Relaxed structures from a DFT study of interstitial H in amorphous In-Ga-Zn oxide (In:Ga:Zn = 4:2:3)

They can include metastable forms and reference structures, such as a clean host or a free molecule. Learned potentials proposed many of the starting structures, and made any amorphous part.

A periodic cell (Ga16HIn32O96Zn24, charge -1), relaxed in HSE06:
169
Lattice="13.0016 0 0 0 13.0016 0 0 0 13.0016" pbc="T T T"
Ga 11.237 10.217 0.006
O 8.532 1.008 0.068
In 5.159 1.877 0.22
O 7.811 8.67 0.285
In 7.527 10.725 0.286
Zn 9.966 4.497 0.373
O 9.757 6.372 0.539
O 1.409 12.568 0.585
O 4.624 7.806 0.748
O 12.353 1.743 0.768
O 3.246 2.419 0.765
O 11.114 11.941 0.932
Ga 2.193 3.883 1.02
O 5.771 4.98 1.012
O 5.524 11.04 1.045
O 2.883 5.516 1.334
Zn 1.522 6.967 1.412
O 12.591 7.156 1.352
Ga 4.325 9.584 1.437
Zn 12.675 12.918 1.412
O 10.614 9.38 1.538
Ga 4.527 6.229 1.639
O 6.018 1.069 1.851
In 8.877 7.753 1.877
O 10.982 4.092 2.028
O 2.632 10.313 1.973
In 8.048 1.018 2.074
Ga 12.476 2.998 2.082
O 8.117 11.718 2.079
Zn 5.133 12.438 2.335
Zn 2.039 12.095 2.365
O 8.222 3.123 2.518
O 1.091 3.72 2.475
Ga 11.956 8.427 2.451
Zn 9.94 11.084 2.485
In 6.736 4.516 2.905
O 7.576 6.506 2.93
H 4.903 9.223 2.907
O 3.414 0.113 3.143
O 2.196 7.506 3.212
Zn 11.118 5.633 3.314
O 9.623 0.856 3.383
O 4.914 6.157 3.437
O 10.611 7.497 3.376
O 8.623 9.323 3.399
O 0.296 12.386 3.373
Zn 2.001 9.35 3.499
O 12.987 9.476 3.539
Zn 3.855 1.933 3.773
In 9.977 2.916 3.752
O 12.217 2.428 3.856
O 5.298 3.184 3.886
In 7.259 10.752 3.993
O 5.617 11.962 4.152
O 10.657 11.222 4.316
O 12.76 5.646 4.355
Ga 12.467 11.021 4.378
Zn 0.482 0.958 4.579
In 0.815 3.918 4.649
O 9.903 4.796 4.622
In 6.48 7.212 4.553
In 3.266 6.616 4.663
O 2.074 2.283 4.755
In 9.752 8.587 4.983
O 6.955 4.808 5.106
O 6.395 9.222 5.09
In 3.645 12.164 5.075
O 2.866 10.175 5.169
In 9.915 12.999 5.298
O 7.973 12.072 5.526
O 4.469 1.072 5.572
Ga 5.977 3.267 5.594
O 2.259 5.173 5.703
Zn 6.29 0.137 5.759
O 9.969 2.138 5.777
Ga 8.627 5.244 5.818
O 8.382 7.13 5.838
O 12.082 0.431 6.048
In 12.838 6.751 5.999
O 4.785 7.276 5.97
O 1.808 12.968 6.033
O 11.352 8.102 6.248
O 12.893 10.7 6.2
In 4.845 9.493 6.422
O 6.927 1.909 6.508
O 1.453 7.922 6.496
O 12.861 3.382 6.611
In 2.818 1.726 6.671
Ga 11.577 2.133 6.723
Ga 1.824 9.746 6.678
O 9.334 9.748 6.734
O 4.94 11.63 6.82
O 4.925 3.545 7.076
Zn 3.379 4.642 7.146
Ga 0.452 12.316 7.141
O 8.676 4.356 7.39
Zn 8.507 11.393 7.386
O 9.436 0.098 7.521
In 8.725 2.252 7.546
In 8.176 8.232 7.705
In 11.452 9.594 7.69
O 3.283 9.141 7.825
Zn 5.357 7.037 7.928
O 12.931 6.046 7.991
O 6.177 8.957 7.988
O 1.617 11.029 8.007
O 2.279 3.158 8.089
O 10.709 2.291 8.445
O 7.13 6.586 8.421
O 3.738 0.946 8.452
In 0.506 4.109 8.497
O 3.784 6.081 8.455
In 1.857 7.28 8.531
Ga 4.723 12.407 8.48
O 12.929 0.218 8.631
In 5.644 2.317 8.654
O 6.267 0.302 8.99
O 9.872 8.286 8.999
In 10.858 0.22 9.146
O 12.808 8.546 9.063
O 10.971 11.075 9.075
O 8.006 10.657 9.223
O 7.588 2.967 9.433
In 8.094 5.103 9.351
In 11.448 6.89 9.405
Ga 2.6 10.26 9.428
O 10.096 5.392 9.651
O 4.304 11.078 9.696
Zn 2.807 2.058 9.799
O 1.815 5.398 9.889
In 6.069 9.871 9.865
O 4.314 3.307 10.004
Zn 10.729 3.645 10.019
Ga 3.63 5.012 10.02
O 12.601 3.507 10.195
O 2.378 8.498 10.164
Zn 7.557 12.427 10.157
In 9.75 9.944 10.327
Zn 0.603 12.606 10.363
O 9.099 0.539 10.47
O 1.452 10.953 10.773
O 1.597 1.275 11.028
O 5.639 8.248 10.97
O 11.832 0.476 11.162
O 12.425 6.705 11.232
In 0.407 8.731 11.221
In 8.216 2.297 11.415
O 7.347 5.679 11.358
O 4.387 5.69 11.533
O 6.596 11.265 11.457
O 11.043 8.922 11.637
Zn 1.001 5.647 11.69
In 12.929 2.307 11.814
O 9.945 3.343 11.839
In 3.721 7.896 11.834
Zn 7.08 7.486 12.005
O 4.306 0.365 12.145
O 6.385 3.036 12.095
O 9.472 11.012 12.145
Zn 4.726 11.523 12.143
Ga 5.933 4.839 12.165
In 10.178 0.03 12.356
O 1.774 7.359 12.46
O 3.602 9.967 12.541
Zn 2.524 0.845 12.716
O 0.963 3.98 12.65
Zn 11.32 7.138 12.772
O 0.066 9.898 12.938
Zn 1.813 10.742 12.859

A periodic cell (Ga16HIn32O96Zn24, charge -1), relaxed in r2SCAN:
169
Lattice="13.0016 0 0 0 13.0016 0 0 0 13.0016" pbc="T T T"
Ga 11.229 10.198 0.005
O 8.539 1.015 0.103
In 5.171 1.953 0.161
In 7.482 10.815 0.312
Zn 10.034 4.505 0.362
O 7.532 8.621 0.469
O 9.736 6.37 0.563
O 1.418 12.582 0.641
H 6.625 8.354 0.731
O 12.38 1.735 0.834
O 3.266 2.445 0.82
O 4.639 7.958 0.918
O 5.782 5.094 1.043
O 11.13 11.906 0.974
Ga 2.206 3.908 1.059
Ga 4.209 9.738 1.241
O 2.902 5.558 1.286
O 12.572 7.117 1.372
Zn 1.494 6.946 1.453
O 10.587 9.335 1.538
O 5.674 10.796 1.53
Zn 12.655 12.921 1.471
O 6.014 1.016 1.749
Ga 4.505 6.288 1.717
O 11 4.107 2.044
In 8.91 7.707 1.97
In 8.048 1.011 2.114
Ga 12.509 3.029 2.111
O 8.152 11.762 2.099
O 2.85 10.347 2.271
Zn 2.022 12.072 2.405
Zn 5.051 12.495 2.35
O 1.113 3.781 2.524
Ga 11.955 8.414 2.459
Zn 9.945 11.07 2.493
O 8.217 3.094 2.586
In 6.732 4.51 2.915
O 7.544 6.494 2.945
O 3.363 0.17 3.158
O 2.227 7.487 3.211
Zn 11.134 5.639 3.325
O 9.682 0.82 3.387
O 10.627 7.51 3.439
O 8.57 9.319 3.401
O 0.282 12.362 3.393
O 4.86 6.171 3.504
O 0.017 9.467 3.514
Zn 1.999 9.301 3.616
Zn 3.823 1.97 3.814
In 10.007 2.894 3.793
In 7.131 10.752 3.849
O 12.237 2.434 3.879
O 5.292 3.182 3.901
O 5.586 12.082 4.175
O 10.645 11.093 4.346
O 12.771 5.658 4.373
Ga 12.472 10.985 4.401
Zn 0.475 0.949 4.587
O 9.915 4.805 4.622
In 6.46 7.17 4.61
In 0.799 3.913 4.712
O 6.032 9.22 4.742
O 2.058 2.277 4.771
In 3.204 6.629 4.771
In 9.779 8.739 5.001
O 6.946 4.833 5.122
In 3.627 12.193 5.105
O 2.867 10.178 5.224
In 9.895 12.944 5.308
O 7.942 12.012 5.456
O 4.445 1.12 5.636
Ga 5.989 3.267 5.614
Zn 6.309 0.171 5.711
O 10.006 2.112 5.806
O 2.265 5.116 5.783
Ga 8.635 5.264 5.812
O 8.373 7.164 5.818
O 12.065 0.355 6.026
In 12.811 6.81 5.999
O 4.775 7.237 6.049
O 1.777 12.975 6.037
O 11.393 8.226 6.239
O 12.943 10.66 6.199
O 6.985 1.891 6.41
O 1.528 7.889 6.411
In 4.788 9.472 6.401
In 2.764 1.734 6.718
O 12.906 3.262 6.673
Ga 1.763 9.744 6.692
Ga 11.59 2.035 6.799
O 9.271 9.768 6.786
O 4.924 11.613 6.834
Ga 0.427 12.29 7.136
O 5.032 3.606 7.159
Zn 3.442 4.642 7.196
Zn 8.335 11.401 7.339
O 8.705 4.347 7.374
O 9.402 0.044 7.498
In 8.721 2.222 7.545
In 8.203 8.179 7.728
O 6.171 8.926 7.914
O 3.235 9.116 7.877
In 11.361 9.569 7.855
O 12.967 6.03 7.966
Zn 5.364 7.023 7.965
O 1.633 11.059 8.013
O 2.346 3.185 8.16
O 3.667 0.929 8.507
O 10.686 2.197 8.494
In 0.55 4.107 8.517
O 3.797 6.084 8.518
O 7.126 6.567 8.466
Ga 4.717 12.432 8.464
O 12.818 0.159 8.617
In 1.886 7.314 8.558
In 5.621 2.357 8.753
O 10.005 8.154 8.88
O 6.222 0.362 9.027
O 12.905 8.501 9.083
O 7.84 10.826 9.132
In 10.752 0.061 9.189
In 8.133 5.061 9.334
O 10.78 10.926 9.325
In 11.515 6.788 9.413
Ga 2.591 10.271 9.427
O 7.617 2.938 9.451
O 10.133 5.311 9.698
O 4.313 11.1 9.726
In 6.118 9.843 9.836
Zn 2.799 2.048 9.886
Zn 10.743 3.549 9.983
O 1.822 5.427 9.955
O 4.298 3.304 10.13
Ga 3.634 5.024 10.091
O 12.621 3.522 10.209
O 2.39 8.549 10.248
Zn 7.515 12.464 10.183
Zn 0.553 12.683 10.354
O 9.071 0.528 10.516
In 9.407 9.595 10.482
O 1.482 11.076 10.739
O 5.603 8.3 11.038
O 1.542 1.306 11.084
O 11.81 0.457 11.197
O 7.441 5.727 11.307
O 12.44 6.647 11.277
In 0.385 8.683 11.263
Zn 7.486 7.686 11.354
In 8.27 2.324 11.461
O 6.514 11.354 11.538
O 4.426 5.747 11.577
O 11.083 8.867 11.679
Zn 4.577 11.651 11.748
Zn 1.016 5.627 11.752
In 12.833 2.328 11.858
O 10.081 3.283 11.888
In 3.734 7.876 11.858
O 4.234 0.458 12.095
O 6.465 3.156 12.149
Ga 6.035 4.989 12.206
O 9.412 10.939 12.263
In 10.149 12.966 12.383
O 1.793 7.378 12.52
O 3.568 10.142 12.528
O 0.938 3.976 12.715
Zn 1.724 10.903 12.691
Zn 2.474 0.926 12.784
Zn 11.294 7.125 12.775
O 0.09 9.922 12.964

A periodic cell (Ga16HIn32O96Zn24, charge -1), relaxed in HSE06:
169
Lattice="13.0016 0 0 0 13.0016 0 0 0 13.0016" pbc="T T T"
O 8.564 1.015 0.098
In 5.172 1.937 0.187
In 7.481 10.814 0.313
Zn 9.992 4.484 0.414
O 7.538 8.644 0.507
O 9.725 6.358 0.613
O 1.436 12.585 0.644
H 6.632 8.374 0.745
O 12.4 1.756 0.834
O 3.273 2.458 0.811
O 4.625 7.961 0.908
O 11.144 11.913 0.941
O 5.804 5.095 1.037
Ga 2.209 3.909 1.074
Ga 4.207 9.745 1.233
O 2.911 5.555 1.305
O 12.591 7.168 1.363
Zn 12.669 12.927 1.449
Zn 1.506 6.947 1.463
O 10.598 9.353 1.543
O 5.665 10.806 1.502
Ga 4.524 6.285 1.688
O 6.038 1.017 1.758
In 8.901 7.711 1.985
In 8.063 1.024 2.095
Ga 12.517 3.035 2.123
O 11.007 4.105 2.068
O 8.153 11.75 2.098
O 2.856 10.334 2.276
Zn 2.042 12.069 2.4
Zn 5.083 12.489 2.368
O 1.12 3.784 2.541
Ga 11.946 8.424 2.472
Zn 9.963 11.096 2.475
O 8.225 3.111 2.564
In 6.738 4.512 2.92
O 7.551 6.493 2.963
O 3.384 0.152 3.178
O 2.212 7.476 3.249
O 9.658 0.842 3.391
Zn 11.126 5.633 3.37
O 10.629 7.51 3.443
O 8.58 9.301 3.435
O 0.297 12.376 3.379
O 4.885 6.184 3.475
O 0.021 9.488 3.494
Zn 2.004 9.297 3.624
Zn 3.819 1.963 3.836
In 10.006 2.894 3.796
O 12.239 2.442 3.883
O 5.292 3.184 3.899
In 7.165 10.75 3.878
O 5.605 12.06 4.187
O 10.66 11.14 4.322
O 12.753 5.642 4.438
Ga 12.48 11.003 4.385
Zn 0.476 0.949 4.588
O 9.889 4.788 4.63
In 6.466 7.187 4.602
In 0.796 3.908 4.733
In 3.244 6.582 4.734
O 2.049 2.273 4.794
O 6.052 9.225 4.762
In 9.774 8.701 5.02
O 6.933 4.827 5.115
In 3.644 12.187 5.113
O 2.879 10.175 5.238
In 9.905 12.952 5.296
O 7.967 12.014 5.453
O 4.445 1.114 5.642
Ga 5.99 3.259 5.61
Zn 6.323 0.17 5.703
O 10.015 2.103 5.804
O 2.297 5.105 5.757
Ga 8.612 5.251 5.814
O 8.367 7.148 5.83
O 12.076 0.361 6.016
In 12.811 6.813 6.038
O 4.776 7.238 6.022
O 1.8 12.963 6.063
O 11.405 8.24 6.242
O 12.962 10.671 6.163
O 7.003 1.89 6.383
In 4.795 9.474 6.407
O 1.495 7.898 6.491
In 2.77 1.719 6.724
O 12.893 3.259 6.687
Ga 1.766 9.747 6.696
Ga 11.589 2.021 6.809
O 9.263 9.734 6.788
O 4.929 11.616 6.836
Ga 0.421 12.277 7.122
O 5.03 3.588 7.153
Zn 3.439 4.637 7.206
Zn 8.364 11.389 7.333
O 8.669 4.325 7.365
O 9.421 0.04 7.485
In 8.726 2.214 7.531
In 8.196 8.161 7.737
Zn 5.363 7.02 7.945
O 6.178 8.911 7.905
O 3.25 9.139 7.882
In 11.335 9.532 7.888
O 12.943 6.013 7.984
O 1.573 11.019 8.029
O 2.327 3.183 8.143
O 3.668 0.932 8.507
O 10.673 2.186 8.493
In 0.538 4.102 8.519
O 3.787 6.096 8.512
O 7.122 6.551 8.467
Ga 4.736 12.449 8.458
O 12.785 0.144 8.594
In 1.882 7.337 8.58
In 5.627 2.378 8.757
O 9.996 8.12 8.876
O 6.22 0.397 9.027
O 12.865 8.467 9.125
O 7.808 10.846 9.109
In 10.738 0.044 9.186
In 8.127 5.044 9.322
O 10.743 10.903 9.321
In 11.494 6.757 9.428
Ga 2.604 10.308 9.425
O 7.614 2.937 9.454
O 10.122 5.279 9.653
O 4.355 11.101 9.7
In 6.127 9.839 9.822
Zn 2.811 2.073 9.869
O 1.825 5.444 9.947
Zn 10.737 3.529 10.003
O 4.302 3.336 10.099
Ga 3.638 5.053 10.089
O 12.618 3.526 10.216
Zn 7.505 12.461 10.176
O 2.347 8.595 10.253
Zn 0.572 12.753 10.32
O 9.065 0.526 10.516
In 9.374 9.559 10.497
O 1.654 11.269 10.721
O 5.564 8.302 11.002
O 1.553 1.367 11.088
O 11.803 0.488 11.187
O 7.413 5.707 11.281
O 12.406 6.608 11.295
Zn 7.446 7.663 11.288
In 0.352 8.599 11.276
In 8.255 2.315 11.462
O 6.522 11.344 11.543
O 4.423 5.752 11.583
Zn 1.007 5.606 11.741
O 11.03 8.823 11.701
Zn 4.577 11.64 11.728
In 12.848 2.343 11.867
O 10.021 3.313 11.891
In 3.72 7.901 11.854
O 4.255 0.443 12.134
O 6.446 3.132 12.153
Ga 6.026 4.969 12.198
O 9.418 10.94 12.257
In 10.152 12.958 12.36
O 1.795 7.359 12.506
O 3.564 10.129 12.525
Zn 1.723 10.933 12.634
O 0.937 3.981 12.738
Zn 2.486 0.925 12.769
Zn 11.267 7.114 12.806
O 0.07 9.969 12.819
Ga 11.208 10.19 12.984
